Relaxed structures: Fd-3m ZrW2(111) on P63/mmc Mg(0001)

1 cell of ZrW2(111) on 3 of Mg(0001), with [1-10] along [1-100]; the film is strained by +1.2% and +1.2% in the plane and −0.8% along its normal. The learned potential PET-MAD placed the film on the substrate, for up to three pairs of terminations. DFT then relaxed up to 6 Å on each side of the interface, with the rest of the substrate held and the rest of the film rigid, and the same atoms of each slab alone.

The interface (15 Mg, 12 W and 6 Zr atoms), relaxed in r2SCAN+rVV10:
33
Lattice="0 5.4417 0 -4.7126 -2.7208 0 0 0 38.4" pbc="T T F"
Mg -3.142 -1.814 7.216
Mg -1.571 0.907 7.216
Mg 0 3.628 7.216
Mg -4.711 -0.908 9.833
Mg -3.14 1.813 9.833
Mg -1.57 4.534 9.833
Mg -3.142 -1.814 12.43
Mg -1.571 0.907 12.43
Mg 0 3.628 12.43
Mg -4.687 -0.924 14.998
Mg -1.606 -0.927 15.003
Mg -3.147 1.851 15.009
Mg -4.707 0.896 17.504
Mg -1.567 0.889 17.502
Mg -3.137 3.605 18.511
W -0.788 -0.453 19.982
W -3.115 0.896 19.981
W -0.791 2.216 19.981
Zr -3.134 3.61 21.596
W -4.707 0.887 22.151
Zr -1.565 0.886 22.683
W -3.92 -0.477 24.318
W -3.92 2.248 24.319
W -1.567 3.606 24.318
Zr -1.564 0.887 25.949
W -3.135 3.607 26.5
Zr -4.705 0.886 27.036
W -4.697 -1.832 28.688
W -2.348 -0.478 28.684
W -2.347 2.252 28.684
Zr -4.696 0.886 30.249
W -1.559 0.887 30.727
Zr -3.129 3.611 31.222

The strained slab of Fd-3m ZrW2(111) alone (12 W and 6 Zr atoms), relaxed in r2SCAN+rVV10:
18
Lattice="0 5.4417 0 -4.7126 -2.7208 0 0 0 25.6" pbc="T T F"
W -0.819 -0.449 7.219
W -3.099 0.882 7.222
W -0.797 2.195 7.249
Zr -3.141 3.601 8.674
W -4.707 0.889 9.3
Zr -1.572 0.877 9.844
W -3.925 -0.482 11.473
W -3.923 2.248 11.472
W -1.574 3.602 11.472
Zr -1.57 0.883 13.11
W -3.14 3.603 13.662
Zr -4.711 0.882 14.197
W -4.703 -1.836 15.849
W -2.354 -0.482 15.846
W -2.353 2.247 15.846
Zr -4.702 0.882 17.41
W -1.565 0.882 17.888
Zr -3.135 3.607 18.384

The interface (15 Mg, 12 W and 6 Zr atoms), relaxed in r2SCAN+rVV10:
33
Lattice="0 5.4417 0 -4.7126 -2.7208 0 0 0 38.4" pbc="T T F"
Mg -3.142 -1.814 7.414
Mg -1.571 0.907 7.414
Mg 0 3.628 7.414
Mg -4.711 -0.908 10.031
Mg -3.14 1.813 10.031
Mg -1.57 4.534 10.031
Mg -3.142 -1.814 12.628
Mg -1.571 0.907 12.628
Mg 0 3.628 12.628
Mg -4.712 -0.913 15.139
Mg -3.142 1.81 15.117
Mg -1.572 4.525 15.398
Mg -4.446 0.734 17.768
Mg -1.563 1.191 17.768
Mg -3.4 3.463 17.764
Zr -1.573 4.516 19.904
W -3.148 1.799 20.166
Zr -0.002 1.797 20.787
W -2.363 0.434 22.38
W -2.362 3.147 22.38
W 0 4.514 22.379
Zr -0.005 1.788 24.004
W -1.574 4.51 24.559
Zr -3.146 1.79 25.092
W -3.143 -0.931 26.737
W -0.789 0.427 26.737
W -0.787 3.149 26.736
Zr -3.144 1.786 28.383
W -0.002 1.789 28.902
Zr -1.574 4.509 29.538
W -3.913 0.453 30.98
W -1.605 1.788 30.979
W -3.919 3.118 30.981

The strained slab of Fd-3m ZrW2(111) alone (12 W and 6 Zr atoms), relaxed in r2SCAN+rVV10:
18
Lattice="0 5.4417 0 -4.7126 -2.7208 0 0 0 25.6" pbc="T T F"
Zr -1.579 4.488 7.216
W -3.146 1.774 7.727
Zr -0.004 1.775 8.239
W -2.357 0.414 9.787
W -2.357 3.141 9.787
W -0.006 4.498 9.787
Zr -0.003 1.776 11.42
W -1.575 4.495 11.948
Zr -3.146 1.776 12.489
W -3.143 -0.945 14.134
W -0.789 0.413 14.134
W -0.787 3.135 14.133
Zr -3.144 1.772 15.78
W -0.002 1.775 16.299
Zr -1.574 4.495 16.935
W -3.913 0.439 18.377
W -1.605 1.774 18.376
W -3.919 3.104 18.378

The interface (15 Mg, 12 W and 6 Zr atoms), relaxed in r2SCAN+rVV10:
33
Lattice="0 5.4417 0 -4.7126 -2.7208 0 0 0 38.4" pbc="T T F"
Mg -3.142 -1.814 6.725
Mg -1.571 0.907 6.725
Mg 0 3.628 6.725
Mg -4.711 -0.908 9.342
Mg -3.14 1.813 9.342
Mg -1.57 4.534 9.342
Mg -3.142 -1.814 11.939
Mg -1.571 0.907 11.939
Mg 0 3.628 11.939
Mg -4.662 -0.903 14.448
Mg -3.196 1.82 14.426
Mg -1.578 4.477 14.831
Mg -1.604 1.507 16.844
Mg -3.179 -1.314 18.529
Mg -0.034 4.141 18.519
Zr -1.604 1.418 19.744
W -3.975 0.074 21.124
W -3.977 2.746 21.127
W -1.58 4.133 21.125
Zr -1.607 1.409 22.785
W -3.178 -1.312 23.313
Zr -0.036 4.132 23.856
W -2.394 0.048 25.481
W -0.037 1.408 25.481
W -2.394 2.767 25.481
Zr -0.037 4.125 27.131
W -1.608 1.406 27.659
Zr -3.18 -1.316 28.212
W -0.825 0.054 29.857
W -3.166 1.408 29.858
W -0.826 2.756 29.855
Zr -3.172 -1.313 31.326
W -0.033 4.13 31.807

The strained slab of Fd-3m ZrW2(111) alone (12 W and 6 Zr atoms), relaxed in r2SCAN+rVV10:
18
Lattice="0 5.4417 0 -4.7126 -2.7208 0 0 0 25.6" pbc="T T F"
Zr -1.63 1.391 6.749
W -3.993 2.739 8.14
W -3.99 0.077 8.152
W -1.588 4.132 8.152
Zr -1.618 1.411 9.787
W -3.186 -1.303 10.302
Zr -0.045 4.137 10.859
W -2.403 0.054 12.485
W -0.045 1.414 12.485
W -2.402 2.773 12.485
Zr -0.046 4.131 14.136
W -1.616 1.412 14.663
Zr -3.188 -1.31 15.217
W -0.834 0.06 16.862
W -3.174 1.414 16.862
W -0.835 2.762 16.859
Zr -3.18 -1.308 18.33
W -0.042 4.136 18.811
